Relaxed structures from a DFT study of an adlayer of acac on Al/Ni-terminated NiAl(110)

They can include metastable forms and reference structures, such as a clean host or a free molecule. Learned potentials proposed many of the starting structures, and made any amorphous part.

A slab (Al56C10H14Ni56O4), relaxed in rev-vdW-DF2 with the first 56 atoms held:
140
Lattice="14.112 0 0 -4.704 11.6418 0 0 0 27.5" pbc="T T F"
Ni 0 0 6
Ni 7.056 0 6
Al 4.704 0.832 6
Al 11.76 0.832 6
Ni 2.352 1.663 6
Ni 9.408 1.663 6
Al 0 2.495 6
Al 7.056 2.495 6
Ni 4.704 3.326 6
Ni 11.76 3.326 6
Al 2.352 4.158 6
Al 9.408 4.158 6
Ni 0 4.989 6
Ni 7.056 4.989 6
Al -2.352 5.821 6
Al 4.704 5.821 6
Ni 2.352 6.652 6
Ni 9.408 6.652 6
Al 0 7.484 6
Al 7.056 7.484 6
Ni -2.352 8.316 6
Ni 4.704 8.316 6
Al 2.352 9.147 6
Al 9.408 9.147 6
Ni 0 9.979 6
Ni 7.056 9.979 6
Al -2.352 10.81 6
Al 4.704 10.81 6
Ni 3.528 0 8.037
Ni 10.584 0 8.037
Al 1.176 0.832 8.037
Al 8.232 0.832 8.037
Ni 5.88 1.663 8.037
Ni 12.936 1.663 8.037
Al 3.528 2.495 8.037
Al 10.584 2.495 8.037
Ni 1.176 3.326 8.037
Ni 8.232 3.326 8.037
Al -1.176 4.158 8.037
Al 5.88 4.158 8.037
Ni 3.528 4.989 8.037
Ni 10.584 4.989 8.037
Al 1.176 5.821 8.037
Al 8.232 5.821 8.037
Ni -1.176 6.652 8.037
Ni 5.88 6.652 8.037
Al 3.528 7.484 8.037
Al 10.584 7.484 8.037
Ni 1.176 8.316 8.037
Ni 8.232 8.316 8.037
Al -1.176 9.147 8.037
Al 5.88 9.147 8.037
Ni -3.528 9.979 8.037
Ni 3.528 9.979 8.037
Al 1.176 10.81 8.037
Al 8.232 10.81 8.037
Ni 7.062 0.004 10.038
Ni 14.102 0.003 10.014
Ni 2.361 1.663 10.017
Ni 9.403 1.657 10.037
Ni 4.711 3.328 10.038
Al 9.39 4.144 10.039
Ni 7.05 4.985 10.039
Ni 4.71 8.318 10.039
Al 2.371 9.16 10.039
Ni 7.048 9.977 10.036
Al 4.716 0.839 10.058
Al 11.75 0.824 10.059
Al -0.003 2.489 10.061
Al 7.056 2.493 10.072
Ni 11.768 3.326 10.068
Al 2.358 4.161 10.063
Ni 0.004 4.983 10.132
Al 4.711 5.827 10.058
Al 11.748 5.812 10.051
Ni 2.35 6.646 10.067
Ni 9.411 6.66 10.065
Al 0.012 7.492 10.053
Al 7.049 7.477 10.056
Ni -2.358 8.326 10.119
Al 9.4 9.143 10.059
Ni -0.008 9.98 10.063
Al -2.348 10.817 10.06
Al 4.704 10.811 10.072
Ni 1.182 3.312 11.945
Ni 10.545 4.958 11.924
Ni -1.18 6.65 11.893
Ni 1.219 8.346 11.926
Ni -3.537 9.988 11.934
Ni 3.54 0.025 11.958
Ni 12.929 1.64 11.96
Ni 5.877 1.667 11.997
Ni 8.236 3.323 11.993
Ni 3.55 4.992 11.964
Ni 5.884 6.651 11.992
Ni 8.209 8.309 11.96
Ni 3.527 9.977 11.992
Ni 5.884 11.633 11.995
Al 1.176 0.828 12.182
Al 8.233 0.829 12.195
Al 3.522 2.502 12.19
Al 10.57 2.472 12.174
Al 5.883 4.156 12.198
Al 8.216 5.808 12.174
Al 3.551 7.491 12.177
Al 5.881 9.146 12.196
Al 1.192 10.825 12.172
Al 8.24 10.8 12.188
Al -1.193 4.133 12.38
Al 1.205 5.83 12.375
Al 10.572 7.459 12.379
Al -1.146 9.153 12.366
O -1.246 4.255 14.201
O 1.058 5.889 14.193
O 10.562 7.481 14.221
O -1.235 9.122 14.204
H 3.605 0.002 15.073
H 10.478 4.759 15.223
C 0.508 6.397 15.239
H 8.165 8.127 15.204
H 1.351 8.336 15.152
C -1.807 9.661 15.225
C -1.525 4.937 15.255
C 10.276 8.189 15.257
C -0.715 5.961 15.766
C -3.03 9.225 15.754
C -1.096 10.833 15.827
C 11.302 4.572 15.935
C 1.263 7.516 15.888
C 8.97 7.868 15.918
H -0.039 10.585 16.005
H 8.891 6.784 16.09
H 2.289 7.187 16.116
H 11.293 3.493 16.151
H -3.394 9.746 16.639
H -1.067 6.462 16.667
H 0.778 7.885 16.8
H -1.563 11.192 16.751
H 11.132 5.14 16.858
H 8.816 8.413 16.856

A slab (Al56C10H14Ni56O4), relaxed in rev-vdW-DF2 with the first 56 atoms held:
140
Lattice="14.112 0 0 -4.704 11.6418 0 0 0 27.5" pbc="T T F"
Ni 0 0 6
Ni 7.056 0 6
Al 4.704 0.832 6
Al 11.76 0.832 6
Ni 2.352 1.663 6
Ni 9.408 1.663 6
Al 0 2.495 6
Al 7.056 2.495 6
Ni 4.704 3.326 6
Ni 11.76 3.326 6
Al 2.352 4.158 6
Al 9.408 4.158 6
Ni 0 4.989 6
Ni 7.056 4.989 6
Al -2.352 5.821 6
Al 4.704 5.821 6
Ni 2.352 6.652 6
Ni 9.408 6.652 6
Al 0 7.484 6
Al 7.056 7.484 6
Ni -2.352 8.316 6
Ni 4.704 8.316 6
Al 2.352 9.147 6
Al 9.408 9.147 6
Ni 0 9.979 6
Ni 7.056 9.979 6
Al -2.352 10.81 6
Al 4.704 10.81 6
Ni 3.528 0 8.037
Ni 10.584 0 8.037
Al 1.176 0.832 8.037
Al 8.232 0.832 8.037
Ni 5.88 1.663 8.037
Ni 12.936 1.663 8.037
Al 3.528 2.495 8.037
Al 10.584 2.495 8.037
Ni 1.176 3.326 8.037
Ni 8.232 3.326 8.037
Al -1.176 4.158 8.037
Al 5.88 4.158 8.037
Ni 3.528 4.989 8.037
Ni 10.584 4.989 8.037
Al 1.176 5.821 8.037
Al 8.232 5.821 8.037
Ni -1.176 6.652 8.037
Ni 5.88 6.652 8.037
Al 3.528 7.484 8.037
Al 10.584 7.484 8.037
Ni 1.176 8.316 8.037
Ni 8.232 8.316 8.037
Al -1.176 9.147 8.037
Al 5.88 9.147 8.037
Ni -3.528 9.979 8.037
Ni 3.528 9.979 8.037
Al 1.176 10.81 8.037
Al 8.232 10.81 8.037
Ni 2.36 1.664 10.038
Al 7.038 2.479 10.038
Ni 4.698 3.321 10.038
Ni 2.359 6.654 10.04
Al 0.019 7.496 10.039
Ni 4.697 8.313 10.036
Ni 0.006 9.981 10.039
Ni 7.047 9.98 10.014
Ni -4.694 11.64 10.017
Ni 2.347 11.635 10.037
Al 4.704 0.829 10.072
Al 11.758 0.825 10.061
Ni 9.417 1.661 10.068
Al 0.007 2.497 10.062
Ni 11.765 3.319 10.132
Al 9.397 4.147 10.05
Al 2.359 4.162 10.059
Ni -0.002 4.982 10.067
Ni 7.06 4.996 10.066
Al -2.339 5.828 10.054
Al 4.698 5.813 10.056
Ni 9.403 6.661 10.12
Al 7.049 7.479 10.059
Ni -2.359 8.316 10.063
Al 2.353 9.146 10.072
Al 9.412 9.152 10.061
Al -2.34 10.817 10.058
Al 4.694 10.801 10.059
Ni 12.944 1.647 11.944
Ni 8.193 3.291 11.922
Ni 10.58 4.984 11.893
Ni -1.132 6.682 11.927
Ni 8.223 8.322 11.936
Ni 3.526 0.003 11.997
Ni 5.885 1.658 11.993
Ni 1.198 3.327 11.964
Ni 3.533 4.987 11.993
Ni 5.86 6.644 11.96
Ni 1.176 8.313 11.993
Ni -3.515 10.002 11.959
Ni 3.533 9.968 11.995
Ni 5.874 11.615 11.959
Al 1.171 0.837 12.191
Al 8.219 0.807 12.173
Al 3.532 2.491 12.198
Al 5.864 4.143 12.173
Al 1.2 5.826 12.178
Al 3.53 7.481 12.197
Al 5.889 9.135 12.19
Al -1.16 9.16 12.174
Al 1.177 10.807 12.195
Al 8.233 10.805 12.182
Al 10.568 2.467 12.376
Al -1.146 4.166 12.374
Al 8.221 5.794 12.38
Al 10.616 7.489 12.365
O 10.51 2.574 14.197
O -1.306 4.216 14.191
O 8.194 5.781 14.222
O 10.505 7.428 14.201
H -3.487 9.949 15.08
C -1.849 4.712 15.246
H -1.015 6.655 15.168
C 9.942 7.957 15.232
H 8.134 3.028 15.258
C 10.241 3.236 15.265
H 5.817 6.376 15.282
C 7.928 6.464 15.279
C 11.048 4.26 15.78
C 8.734 7.5 15.777
C -3.466 9.135 15.83
C -1.096 5.83 15.899
C 8.97 2.847 15.957
C 6.644 6.111 15.966
H -2.404 8.898 15.995
H 6.584 5.023 16.116
H -0.068 5.504 16.12
H 8.979 1.766 16.163
H 10.702 4.746 16.693
H 8.381 8.004 16.676
H -1.579 6.19 16.816
H 10.186 9.484 16.762
H 8.804 3.402 16.889
H 6.511 6.632 16.922

A slab (Al56C15H21Ni56O6), relaxed in rev-vdW-DF2 with the first 56 atoms held:
154
Lattice="14.112 0 0 -4.704 11.6418 0 0 0 27.5" pbc="T T F"
Ni 0 0 6
Ni 7.056 0 6
Al 4.704 0.832 6
Al 11.76 0.832 6
Ni 2.352 1.663 6
Ni 9.408 1.663 6
Al 0 2.495 6
Al 7.056 2.495 6
Ni 4.704 3.326 6
Ni 11.76 3.326 6
Al 2.352 4.158 6
Al 9.408 4.158 6
Ni 0 4.989 6
Ni 7.056 4.989 6
Al -2.352 5.821 6
Al 4.704 5.821 6
Ni 2.352 6.652 6
Ni 9.408 6.652 6
Al 0 7.484 6
Al 7.056 7.484 6
Ni -2.352 8.316 6
Ni 4.704 8.316 6
Al 2.352 9.147 6
Al 9.408 9.147 6
Ni 0 9.979 6
Ni 7.056 9.979 6
Al -2.352 10.81 6
Al 4.704 10.81 6
Ni 3.528 0 8.037
Ni 10.584 0 8.037
Al 1.176 0.832 8.037
Al 8.232 0.832 8.037
Ni 5.88 1.663 8.037
Ni 12.936 1.663 8.037
Al 3.528 2.495 8.037
Al 10.584 2.495 8.037
Ni 1.176 3.326 8.037
Ni 8.232 3.326 8.037
Al -1.176 4.158 8.037
Al 5.88 4.158 8.037
Ni 3.528 4.989 8.037
Ni 10.584 4.989 8.037
Al 1.176 5.821 8.037
Al 8.232 5.821 8.037
Ni -1.176 6.652 8.037
Ni 5.88 6.652 8.037
Al 3.528 7.484 8.037
Al 10.584 7.484 8.037
Ni 1.176 8.316 8.037
Ni 8.232 8.316 8.037
Al -1.176 9.147 8.037
Al 5.88 9.147 8.037
Ni -3.528 9.979 8.037
Ni 3.528 9.979 8.037
Al 1.176 10.81 8.037
Al 8.232 10.81 8.037
Ni 9.414 1.664 10.043
Al -0.016 2.484 10.044
Al 7.075 2.507 10.042
Ni 4.703 3.318 10.044
Ni 11.75 3.32 10.03
Ni 0 4.996 10.041
Ni 7.07 4.991 10.031
Al 4.723 5.828 10.043
Al 11.743 5.804 10.042
Ni 9.405 6.646 10.042
Al 9.394 9.135 10.041
Ni 7.058 9.976 10.034
Al 4.722 10.818 10.042
Ni 0.007 0.005 10.066
Al 4.716 0.838 10.051
Al 11.755 0.823 10.056
Ni 2.344 1.664 10.108
Al 2.354 4.157 10.053
Al 9.41 4.155 10.072
Ni 2.36 6.652 10.113
Al -0.009 7.475 10.051
Al 7.063 7.487 10.059
Ni -2.35 8.315 10.055
Ni 4.7 8.307 10.07
Al 2.365 9.155 10.052
Ni -0.001 9.98 10.095
Al -2.362 10.799 10.052
Ni 2.353 11.64 10.055
Ni 5.914 1.685 11.925
Ni 1.159 3.308 11.908
Ni 3.556 5.002 11.912
Ni -1.204 6.621 11.925
Ni 1.179 8.313 11.897
Ni -3.556 9.95 11.93
Ni 3.564 9.997 11.931
Ni -1.172 11.638 11.896
Ni 12.923 1.648 11.958
Ni 8.233 3.321 11.994
Ni 10.591 4.983 11.994
Ni 5.893 6.652 11.962
Ni 8.242 8.307 11.99
Ni 5.882 11.638 11.992
Al 8.251 0.837 12.175
Al 10.589 2.491 12.193
Al -1.182 4.13 12.168
Al 5.896 4.171 12.17
Al 8.235 5.814 12.194
Al 10.575 7.465 12.174
Al 5.902 9.149 12.176
Al 8.222 10.794 12.174
Al 1.171 0.797 12.391
Al 3.556 2.5 12.366
Al 1.163 5.788 12.364
Al 3.552 7.492 12.399
Al -1.187 9.119 12.369
Al 1.206 10.814 12.369
O 1.199 0.877 14.235
O 3.494 2.543 14.208
O 1.176 5.888 14.203
O 3.456 7.547 14.237
O -1.195 9.199 14.211
O 1.119 10.84 14.21
H 12.892 1.555 15.143
H 6.037 1.683 15.118
H 3.711 5.029 15.128
H -1.265 6.468 15.086
H -3.605 9.807 15.139
C 2.928 3.067 15.237
C 0.84 6.597 15.224
C -1.497 9.914 15.237
H 3.681 10.013 15.175
C 0.543 11.368 15.233
C 0.89 1.605 15.251
C 2.867 8.064 15.258
C -0.69 10.943 15.745
C 1.695 2.636 15.755
C -0.483 6.257 15.84
C 1.627 7.63 15.751
C 5.977 0.872 15.867
C -0.436 1.306 15.883
C 3.66 4.21 15.87
C 3.594 9.197 15.916
C -2.813 9.596 15.881
H -0.532 5.176 16.043
H 13.584 0.226 16.075
H 7.013 0.578 16.093
H 4.699 3.917 16.084
H -2.873 8.519 16.102
H 4.62 8.884 16.162
H 1.328 3.157 16.639
H 1.237 8.15 16.625
H -1.065 11.471 16.622
H 5.484 1.241 16.775
H -0.609 1.87 16.807
H 3.176 4.576 16.784
H -0.687 6.825 16.756
H 3.085 9.564 16.816
H -2.994 10.178 16.793

A slab (Al56C15H21Ni56O6), relaxed in rev-vdW-DF2 with the first 56 atoms held:
154
Lattice="14.112 0 0 -4.704 11.6418 0 0 0 27.5" pbc="T T F"
Ni 0 0 6
Ni 7.056 0 6
Al 4.704 0.832 6
Al 11.76 0.832 6
Ni 2.352 1.663 6
Ni 9.408 1.663 6
Al 0 2.495 6
Al 7.056 2.495 6
Ni 4.704 3.326 6
Ni 11.76 3.326 6
Al 2.352 4.158 6
Al 9.408 4.158 6
Ni 0 4.989 6
Ni 7.056 4.989 6
Al -2.352 5.821 6
Al 4.704 5.821 6
Ni 2.352 6.652 6
Ni 9.408 6.652 6
Al 0 7.484 6
Al 7.056 7.484 6
Ni -2.352 8.316 6
Ni 4.704 8.316 6
Al 2.352 9.147 6
Al 9.408 9.147 6
Ni 0 9.979 6
Ni 7.056 9.979 6
Al -2.352 10.81 6
Al 4.704 10.81 6
Ni 3.528 0 8.037
Ni 10.584 0 8.037
Al 1.176 0.832 8.037
Al 8.232 0.832 8.037
Ni 5.88 1.663 8.037
Ni 12.936 1.663 8.037
Al 3.528 2.495 8.037
Al 10.584 2.495 8.037
Ni 1.176 3.326 8.037
Ni 8.232 3.326 8.037
Al -1.176 4.158 8.037
Al 5.88 4.158 8.037
Ni 3.528 4.989 8.037
Ni 10.584 4.989 8.037
Al 1.176 5.821 8.037
Al 8.232 5.821 8.037
Ni -1.176 6.652 8.037
Ni 5.88 6.652 8.037
Al 3.528 7.484 8.037
Al 10.584 7.484 8.037
Ni 1.176 8.316 8.037
Ni 8.232 8.316 8.037
Al -1.176 9.147 8.037
Al 5.88 9.147 8.037
Ni -3.528 9.979 8.037
Ni 3.528 9.979 8.037
Al 1.176 10.81 8.037
Al 8.232 10.81 8.037
Ni 0.017 0.008 10.02
Ni 7.061 0.015 10.05
Al 11.778 0.837 10.041
Al 7.041 2.487 10.044
Ni 4.689 3.315 10.021
Ni 0.009 4.987 10.023
Ni 7.062 4.996 10.029
Al -2.335 5.824 10.043
Al 4.692 5.804 10.043
Al 0 7.481 10.045
Al 2.338 9.141 10.043
Al 9.422 9.161 10.044
Ni -0.006 9.976 10.022
Ni 7.048 9.975 10.03
Al 4.696 0.82 10.057
Ni 2.353 1.662 10.051
Ni 9.408 1.663 10.125
Al 0.007 2.502 10.059
Ni 11.753 3.311 10.06
Al 2.346 4.154 10.06
Al 9.41 4.16 10.054
Ni 2.368 6.661 10.083
Ni 9.419 6.66 10.124
Al 7.057 7.483 10.055
Ni -2.366 8.305 10.083
Ni 4.694 8.308 10.126
Al -2.342 10.812 10.058
Al 4.705 10.808 10.056
Ni 10.618 0.013 11.911
Ni 8.213 3.314 11.907
Ni 10.612 5.002 11.916
Ni 5.86 6.628 11.911
Ni 8.255 8.33 11.908
Ni 3.509 9.962 11.912
Ni 3.527 0.002 11.995
Ni 5.865 1.647 11.954
Ni 12.946 1.664 11.958
Ni 1.183 3.314 11.992
Ni 3.526 4.977 11.965
Ni -1.165 6.653 11.961
Ni 1.166 8.3 11.955
Ni -3.512 9.988 11.961
Al 1.173 0.825 12.194
Al 3.535 2.494 12.193
Al 5.868 4.138 12.164
Al -1.157 4.168 12.171
Al 1.165 5.802 12.176
Al -1.156 9.154 12.174
Al 1.167 10.788 12.166
Al 8.256 10.816 12.164
Al 8.225 0.794 12.379
Al 10.604 2.507 12.394
Al 8.217 5.795 12.365
Al 3.519 7.457 12.423
Al 10.612 7.486 12.426
Al 5.913 9.15 12.362
O 8.289 0.905 14.217
O 10.549 2.593 14.233
O 8.203 5.877 14.206
O 5.848 9.202 14.204
O 10.507 7.508 14.267
O 3.542 7.576 14.263
H 10.831 0.05 15.108
H 5.835 1.565 15.065
H 5.759 6.468 15.108
H 1.124 8.313 15.121
H -3.481 10.026 15.147
C 7.941 1.625 15.227
H 10.771 5.054 15.205
C 7.869 6.578 15.231
C 5.299 9.749 15.23
C 9.969 3.097 15.264
C 9.899 8.047 15.266
C 3.232 8.332 15.258
C 6.603 1.308 15.821
C 8.728 2.657 15.756
C 6.548 6.238 15.849
C 8.658 7.615 15.755
C 4.056 9.354 15.751
C 10.697 4.223 15.93
C 1.894 8.069 15.879
C -3.514 9.213 15.897
C 6.064 10.876 15.852
H 6.515 0.224 15.989
H 6.495 5.154 16.034
H 7.099 10.554 16.05
H 1.786 6.996 16.095
H -2.468 8.948 16.112
H 11.728 3.911 16.158
H 8.344 3.166 16.64
H 8.268 8.131 16.632
H 3.698 9.896 16.626
H 6.402 1.857 16.75
H 10.199 4.575 16.841
H 6.351 6.793 16.775
H 1.718 8.659 16.787
H 10.102 9.571 16.807
H 5.601 11.255 16.771

A slab (Al56C15H21Ni56O6), relaxed in rev-vdW-DF2 with the first 56 atoms held:
154
Lattice="14.112 0 0 -4.704 11.6418 0 0 0 27.5" pbc="T T F"
Ni 0 0 6
Ni 7.056 0 6
Al 4.704 0.832 6
Al 11.76 0.832 6
Ni 2.352 1.663 6
Ni 9.408 1.663 6
Al 0 2.495 6
Al 7.056 2.495 6
Ni 4.704 3.326 6
Ni 11.76 3.326 6
Al 2.352 4.158 6
Al 9.408 4.158 6
Ni 0 4.989 6
Ni 7.056 4.989 6
Al -2.352 5.821 6
Al 4.704 5.821 6
Ni 2.352 6.652 6
Ni 9.408 6.652 6
Al 0 7.484 6
Al 7.056 7.484 6
Ni -2.352 8.316 6
Ni 4.704 8.316 6
Al 2.352 9.147 6
Al 9.408 9.147 6
Ni 0 9.979 6
Ni 7.056 9.979 6
Al -2.352 10.81 6
Al 4.704 10.81 6
Ni 3.528 0 8.037
Ni 10.584 0 8.037
Al 1.176 0.832 8.037
Al 8.232 0.832 8.037
Ni 5.88 1.663 8.037
Ni 12.936 1.663 8.037
Al 3.528 2.495 8.037
Al 10.584 2.495 8.037
Ni 1.176 3.326 8.037
Ni 8.232 3.326 8.037
Al -1.176 4.158 8.037
Al 5.88 4.158 8.037
Ni 3.528 4.989 8.037
Ni 10.584 4.989 8.037
Al 1.176 5.821 8.037
Al 8.232 5.821 8.037
Ni -1.176 6.652 8.037
Ni 5.88 6.652 8.037
Al 3.528 7.484 8.037
Al 10.584 7.484 8.037
Ni 1.176 8.316 8.037
Ni 8.232 8.316 8.037
Al -1.176 9.147 8.037
Al 5.88 9.147 8.037
Ni -3.528 9.979 8.037
Ni 3.528 9.979 8.037
Al 1.176 10.81 8.037
Al 8.232 10.81 8.037
Al 11.751 0.819 10.043
Al 7.07 2.497 10.028
Al 2.368 4.17 10.042
Ni -0.016 4.984 10.043
Ni 7.056 4.99 10.03
Al 11.755 5.818 10.043
Ni 2.368 6.654 10.009
Ni 9.397 6.657 10.015
Al 0.008 7.483 10.042
Ni 4.712 8.316 10.041
Al 9.392 9.134 10.043
Ni 7.049 9.97 10.035
Al -2.361 10.803 10.049
Al 4.704 10.813 10.049
Ni -4.697 11.64 10.042
Al 4.716 0.835 10.055
Ni 2.355 1.67 10.105
Ni 9.429 1.674 10.071
Al -0.001 2.49 10.054
Ni 4.699 3.322 10.068
Ni 11.754 3.322 10.14
Al 9.405 4.155 10.058
Al 4.717 5.828 10.058
Al 7.055 7.48 10.073
Ni -2.341 8.322 10.057
Al 2.357 9.148 10.062
Ni 0.003 9.971 10.132
Ni 2.346 11.63 10.061
Ni 12.92 1.641 11.916
Ni 5.921 1.685 11.927
Ni 1.204 3.336 11.903
Ni 10.587 4.991 11.934
Ni -1.166 6.65 11.922
Ni 1.173 8.3 11.942
Ni -3.559 9.954 11.926
Ni -1.185 11.633 11.9
Ni 8.22 3.317 11.96
Ni 3.545 5.003 11.955
Ni 5.879 6.654 11.998
Ni 8.24 8.31 11.991
Ni 3.549 9.973 11.962
Ni 5.884 11.631 11.965
Al 8.245 0.823 12.163
Al 5.901 4.169 12.171
Al 1.2 5.827 12.158
Al 8.241 5.813 12.183
Al 3.521 7.486 12.189
Al 10.577 7.456 12.163
Al 5.886 9.144 12.195
Al 8.219 10.8 12.173
Al 1.162 0.809 12.376
Al 3.564 2.49 12.38
Al 10.576 2.47 12.427
Al -1.137 4.151 12.38
Al -1.194 9.122 12.399
Al 1.202 10.815 12.382
O 1.147 0.904 14.218
O 3.506 2.489 14.223
O -1.094 4.239 14.225
O -1.288 9.185 14.237
O 1.027 10.814 14.209
O 10.679 2.652 14.265
H 8.257 3.439 15.021
H 6.05 1.627 15.129
H 3.705 4.992 15.139
H 12.866 1.552 15.183
C 2.941 3.024 15.249
C 10.356 3.433 15.236
C -1.648 4.786 15.248
H -0.829 6.737 15.183
H -3.689 9.818 15.181
C 0.473 11.347 15.238
C 0.869 1.61 15.256
C -1.579 9.913 15.259
C 11.197 4.436 15.741
C 1.705 2.616 15.768
C 8.994 3.221 15.819
C -0.766 10.941 15.755
C 5.941 0.822 15.88
C -0.447 1.313 15.909
C 3.685 4.166 15.875
C -0.861 5.887 15.892
C -2.891 9.6 15.914
H 4.734 3.883 16.048
H 0.182 5.565 16.033
H 13.585 0.236 16.119
H 6.957 0.475 16.125
H 8.864 2.16 16.081
H -2.953 8.523 16.132
H 10.835 4.993 16.604
H -1.129 11.473 16.635
H 1.354 3.134 16.661
H 8.795 3.855 16.692
H 5.451 1.215 16.78
H -0.606 1.888 16.83
H 3.23 4.516 16.809
H -1.289 6.221 16.846
H -3.06 10.18 16.83

A slab (Al56C15H21Ni56O6), relaxed in rev-vdW-DF2 with the first 56 atoms held:
154
Lattice="14.112 0 0 -4.704 11.6418 0 0 0 27.5" pbc="T T F"
Ni 0 0 6
Ni 7.056 0 6
Al 4.704 0.832 6
Al 11.76 0.832 6
Ni 2.352 1.663 6
Ni 9.408 1.663 6
Al 0 2.495 6
Al 7.056 2.495 6
Ni 4.704 3.326 6
Ni 11.76 3.326 6
Al 2.352 4.158 6
Al 9.408 4.158 6
Ni 0 4.989 6
Ni 7.056 4.989 6
Al -2.352 5.821 6
Al 4.704 5.821 6
Ni 2.352 6.652 6
Ni 9.408 6.652 6
Al 0 7.484 6
Al 7.056 7.484 6
Ni -2.352 8.316 6
Ni 4.704 8.316 6
Al 2.352 9.147 6
Al 9.408 9.147 6
Ni 0 9.979 6
Ni 7.056 9.979 6
Al -2.352 10.81 6
Al 4.704 10.81 6
Ni 3.528 0 8.037
Ni 10.584 0 8.037
Al 1.176 0.832 8.037
Al 8.232 0.832 8.037
Ni 5.88 1.663 8.037
Ni 12.936 1.663 8.037
Al 3.528 2.495 8.037
Al 10.584 2.495 8.037
Ni 1.176 3.326 8.037
Ni 8.232 3.326 8.037
Al -1.176 4.158 8.037
Al 5.88 4.158 8.037
Ni 3.528 4.989 8.037
Ni 10.584 4.989 8.037
Al 1.176 5.821 8.037
Al 8.232 5.821 8.037
Ni -1.176 6.652 8.037
Ni 5.88 6.652 8.037
Al 3.528 7.484 8.037
Al 10.584 7.484 8.037
Ni 1.176 8.316 8.037
Ni 8.232 8.316 8.037
Al -1.176 9.147 8.037
Al 5.88 9.147 8.037
Ni -3.528 9.979 8.037
Ni 3.528 9.979 8.037
Al 1.176 10.81 8.037
Al 8.232 10.81 8.037
Ni 0.011 0.008 10.031
Al 11.78 0.844 10.04
Ni 2.345 1.662 10.039
Al 7.052 2.496 10.045
Ni 4.688 3.325 10.008
Ni 11.771 3.323 10.02
Al 9.416 4.161 10.041
Ni 0.003 4.987 10.033
Ni 7.073 4.996 10.047
Al 4.691 5.807 10.041
Al -0.009 7.48 10.032
Al 2.342 9.14 10.048
Al 9.421 9.158 10.045
Ni 7.05 9.983 10.036
Al -2.347 10.807 10.043
Ni 7.051 0.007 10.12
Al 4.697 0.827 10.058
Ni 9.398 1.656 10.057
Al 0.002 2.498 10.073
Al 2.343 4.152 10.062
Al -2.348 5.82 10.064
Ni 2.361 6.656 10.071
Ni 9.414 6.654 10.145
Al 7.056 7.484 10.055
Ni -2.368 8.303 10.072
Ni 4.7 8.308 10.112
Ni 0.01 9.989 10.057
Al 4.714 10.814 10.053
Ni 10.628 0.021 11.921
Ni 5.878 1.665 11.93
Ni 8.24 3.335 11.922
Ni 10.577 4.975 11.947
Ni 5.852 6.628 11.91
Ni 1.156 8.294 11.93
Ni 8.249 8.328 11.91
Ni 3.524 9.97 11.899
Ni 12.936 1.662 11.991
Ni 1.18 3.319 11.997
Ni 3.527 4.978 11.961
Ni -1.154 6.652 11.962
Ni -3.509 9.994 11.958
Ni -1.194 11.638 11.961
Al 1.177 0.831 12.192
Al 3.538 2.489 12.186
Al 10.6 2.51 12.164
Al 5.866 4.136 12.16
Al -1.181 4.162 12.189
Al 1.168 5.802 12.176
Al -1.169 9.144 12.16
Al 8.259 10.81 12.165
Al 8.266 0.831 12.365
Al 8.211 5.807 12.405
Al 3.512 7.465 12.413
Al 10.617 7.484 12.405
Al 5.915 9.151 12.359
Al 1.17 10.785 12.401
O 8.261 0.879 14.209
O 8.049 5.852 14.245
O 10.406 7.431 14.232
O 5.795 9.152 14.196
O 1.22 10.906 14.246
O 3.467 7.568 14.254
H 10.788 0.013 15.045
H -3.513 9.978 14.988
H 8.436 3.406 15.118
H -1.18 11.618 15.136
C 7.703 1.426 15.231
H 5.662 6.459 15.239
C 9.822 8.027 15.213
H 1.077 8.209 15.204
C 5.25 9.721 15.214
C 5.632 0.01 15.253
C 7.775 6.582 15.268
C 3.187 8.306 15.271
C 6.46 1.03 15.747
C 8.585 7.63 15.735
C 8.449 2.57 15.845
C -3.569 9.209 15.783
C 4.016 9.331 15.752
C 6.02 10.859 15.811
C 1.878 8.01 15.939
C -0.402 11.389 15.889
H 9.506 2.301 15.986
C 6.482 6.262 15.954
H -2.531 8.929 16.019
H 7.054 10.541 16.016
H -0.498 10.317 16.12
H 6.442 5.187 16.188
H 1.82 6.938 16.183
H 6.099 1.57 16.623
H 8.221 8.177 16.605
H 3.662 9.881 16.624
H 10.052 9.628 16.67
H 5.557 11.258 16.722
H 4.129 0.344 16.793
H 8.014 2.905 16.795
H 1.714 8.612 16.841
H 6.323 6.851 16.866
